Relaxed crystal structures

FeCo3B4 (Pm), relaxed in PBEsol:
{"group": "Pm", "cell": {"a": 3.899, "b": 3.026, "c": 5.127, "beta": 90.24}, "sites": [["Fe", "1a", 0, 0, 0], ["Co", "1a", 0.2426, 0, 0.4974], ["Co", "1b", 0.4965, 0.5, 0.1424], ["Co", "1b", 0.7439, 0.5, 0.6443], ["B", "1a", 0.4966, 0, 0.8546], ["B", "1a", 0.7429, 0, 0.3559], ["B", "1b", 0.2489, 0.5, 0.7845], ["B", "1b", 0.9932, 0.5, 0.2891]]}
